Relaxed surfaces of TiVP (Pnma)

Miller indices refer to the conventional cell with roughly a = 6.3 Å, b = 3.3 Å, c = 7.6 Å. A slab's termination, or an adsorbate's site, needn't be the most stable one. Unless it was free, the lattice is the bulk crystal's, which may come from another functional.

A (210) slab (20 P, 20 Ti and 20 V atoms), relaxed in r2SCAN:
60
Lattice="7.6323 0 0 0 9.2046 0 0 0 25.0715" pbc="T T F"
P 0.961 0.466 7.32
P 2.855 5.068 7.32
Ti 2.416 2.599 7.717
Ti 1.4 7.202 7.717
V 0.532 4.561 8.014
V 3.284 9.163 8.014
V 7.233 2.318 8.061
V 4.216 6.92 8.061
P 4.886 1.688 8.291
P 6.563 6.29 8.291
Ti 5.063 4.215 8.38
Ti 6.385 8.817 8.38
P 1.074 2.923 9.734
P 2.742 7.525 9.734
Ti 1.27 0.402 9.873
Ti 2.546 5.004 9.873
V 4.277 0.053 10.234
V 3.385 2.385 10.183
V 7.171 4.655 10.234
V 0.431 6.987 10.183
Ti 6.334 2.009 10.584
Ti 5.114 6.611 10.584
P 4.877 4.102 10.831
P 6.571 8.704 10.831
P 2.759 0.745 11.947
P 1.057 5.348 11.947
Ti 1.28 2.842 12.19
Ti 2.536 7.444 12.19
V 0.452 0.217 12.5
V 3.364 4.819 12.5
V 4.268 2.453 12.572
V 7.18 7.056 12.572
Ti 6.352 4.431 12.881
Ti 5.096 9.034 12.881
P 6.575 1.925 13.125
P 4.873 6.528 13.125
P 2.755 3.171 14.24
P 1.061 7.773 14.24
Ti 2.518 0.662 14.488
Ti 1.298 5.264 14.488
V 0.461 2.618 14.838
V 3.355 7.22 14.838
V 7.201 0.286 14.888
V 4.248 4.888 14.888
Ti 5.086 2.269 15.199
Ti 6.362 6.871 15.199
P 6.558 4.35 15.338
P 4.89 8.952 15.338
Ti 2.569 3.058 16.692
Ti 1.247 7.66 16.692
P 1.07 0.983 16.781
P 2.747 5.585 16.781
V 3.417 0.353 17.01
V 0.4 4.955 17.01
V 7.101 2.712 17.057
V 4.348 7.315 17.057
Ti 6.233 0.071 17.354
Ti 5.216 4.674 17.354
P 4.777 2.205 17.751
P 6.671 6.807 17.751

A (101) slab (12 P, 12 Ti and 12 V atoms), relaxed in r2SCAN:
36
Lattice="3.3403 0 0 0 9.9169 0 0 0 28.2138" pbc="T T F"
P 0.835 7.672 7.326
Ti 2.505 9.543 7.618
Ti 0.835 5.096 7.964
V 2.505 2.81 8.292
P 0.835 1.13 8.678
V 2.505 6.98 8.884
V 0.835 8.799 9.595
P 2.505 4.751 9.769
V 0.835 3.107 10.12
Ti 2.505 0.81 10.646
Ti 0.835 6.109 11.083
P 2.505 8.059 11.111
P 0.835 1.857 12.218
Ti 2.505 3.804 12.276
Ti 0.835 9.114 12.695
V 2.505 6.792 13.182
P 0.835 5.158 13.594
V 2.505 1.143 13.746
V 0.835 2.9 14.468
P 2.505 8.802 14.62
V 0.835 7.168 15.032
Ti 2.505 4.846 15.519
Ti 0.835 0.239 15.938
P 2.505 2.186 15.996
P 0.835 5.901 17.102
Ti 2.505 7.851 17.131
Ti 0.835 3.233 17.567
V 2.505 0.936 18.094
P 0.835 9.209 18.445
V 2.505 5.161 18.619
V 0.835 6.98 19.33
P 2.505 2.913 19.536
V 0.835 1.233 19.922
Ti 2.505 8.864 20.25
Ti 0.835 4.417 20.596
P 2.505 6.288 20.888

A (112) slab (20 P, 20 Ti and 20 V atoms), relaxed in r2SCAN:
60
Lattice="7.159 0 0 3.117 9.6522 0 0 0 25.3362" pbc="T T F"
P 4.039 1.891 7.298
P 10.138 9.241 7.448
V 5.533 3.642 7.547
Ti 1.713 1.249 7.826
Ti 7.27 6.01 8.115
V 2.674 6.951 8.063
V 4.974 8.082 8.129
P 4.779 5.752 8.175
Ti 7.632 9.082 8.161
P 7.72 3.494 8.405
Ti 2.974 4.043 8.396
V 6.204 1.582 8.635
P 2.593 0.03 9.722
V 3.98 1.954 9.736
P 8.496 7.468 9.862
Ti 3.272 9.146 10.032
Ti 5.757 4.167 10.133
V 8.336 5.138 10.301
V 3.481 6.29 10.284
Ti 6.048 7.266 10.437
Ti 1.384 2.294 10.62
P 3.326 3.997 10.86
P 6.115 1.768 10.983
V 7.825 9.502 10.959
P 4.146 7.886 12.02
V 2.435 0.147 12.059
P 6.955 5.65 12.155
Ti 8.856 7.359 12.373
Ti 4.215 2.389 12.588
V 6.811 3.358 12.661
V 1.907 4.486 12.676
Ti 4.503 5.454 12.748
Ti 7.021 0.485 12.964
P 1.763 2.194 13.181
V 6.282 7.697 13.277
P 7.689 9.609 13.316
P 2.603 6.076 14.353
V 4.01 7.994 14.377
P 5.391 3.846 14.476
Ti 7.334 5.549 14.716
Ti 2.669 0.578 14.9
V 7.54 2.705 15.035
V 5.237 1.553 15.053
Ti 2.96 3.677 15.204
Ti 8.562 8.35 15.304
P 0.222 0.375 15.474
V 4.737 5.89 15.6
P 6.124 7.814 15.614
V 2.513 6.261 16.702
Ti 5.744 3.801 16.94
P 8.156 4.35 16.931
Ti 1.447 1.833 17.221
P 3.939 2.092 17.161
Ti 4.203 8.414 17.175
V 6.861 9.414 17.208
V 6.044 0.893 17.273
Ti 7.005 6.595 17.51
V 3.185 4.202 17.789
P 8.855 8.254 17.888
P 4.679 5.953 18.038

A (001) slab (8 P, 8 Ti and 8 V atoms), relaxed in r2SCAN:
24
Lattice="3.3403 0 0 0 6.332 0 0 0 28.7079" pbc="T T F"
P 0.835 1.543 7.578
Ti 2.505 6.064 7.551
V 0.835 4.003 8.171
V 2.505 2.339 9.056
P 2.505 4.724 9.688
Ti 0.835 0.272 9.92
Ti 0.835 3.456 11.157
P 2.505 1.565 11.362
V 2.505 5.496 11.997
V 0.835 0.853 12.896
P 0.835 4.78 13.513
Ti 2.505 2.898 13.725
Ti 2.505 6.064 14.983
P 0.835 1.614 15.195
V 0.835 4.019 15.812
V 2.505 2.33 16.711
P 2.505 4.731 17.346
Ti 0.835 0.29 17.551
Ti 0.835 3.438 18.787
P 2.505 1.558 19.02
V 2.505 5.505 19.652
V 0.835 0.837 20.537
P 0.835 4.709 21.13
Ti 2.505 2.898 21.157
